Relaxed crystal structures

VO2 (C2/m), relaxed in r2SCAN+U:
{"group": "C2/m", "cell": {"a": 11.957, "b": 3.772, "c": 6.33, "beta": 106.09}, "sites": [["V", "4i", 0.7926, 0, 0.713], ["V", "4i", 0.9046, 0, 0.2908], ["O", "4i", 0.8618, 0, 0.9865], ["O", "4i", 0.7459, 0, 0.3568], ["O", "4i", 0.9453, 0, 0.6368], ["O", "4i", 0.6352, 0, 0.7093]]}

V3O5 (Cmcm), relaxed in r2SCAN+U:
{"group": "Cmcm", "cell": {"a": 3.662, "b": 9.752, "c": 10.026}, "sites": [["V", "4c", 0, 0.1873, 0.25], ["V", "8f", 0, 0.1356, 0.5597], ["O", "4c", 0, 0.7642, 0.25], ["O", "8f", 0, 0.0509, 0.1132], ["O", "8f", 0, 0.3134, 0.0698]]}

V3O5 (Cmc21), relaxed in r2SCAN+U:
{"group": "Cmc2_1", "cell": {"a": 3.731, "b": 9.715, "c": 9.924}, "sites": [["V", "4a", 0, 0.1858, 0.25], ["V", "4a", 0, 0.1373, 0.5647], ["V", "4a", 0, 0.8617, 0.4359], ["O", "4a", 0, 0.7607, 0.2429], ["O", "4a", 0, 0.9641, 0.615], ["O", "4a", 0, 0.0486, 0.3835], ["O", "4a", 0, 0.3064, 0.0713], ["O", "4a", 0, 0.3021, 0.4289]]}

VO2 (P4/mnc), relaxed in r2SCAN+U:
{"group": "P4/mnc", "cell": {"a": 8.419, "c": 3.844}, "sites": [["V", "8h", 0.2989, 0.0161, 0], ["O", "8h", 0.1628, 0.1589, 0], ["O", "8h", 0.4973, 0.1512, 0]]}

VO2 (I4/m), relaxed in r2SCAN+U:
{"group": "I4/m", "cell": {"a": 8.436, "c": 3.826}, "sites": [["V", "8h", 0.299, 0.0263, 0], ["O", "8h", 0.1587, 0.1627, 0], ["O", "8h", 0.4996, 0.1518, 0]]}
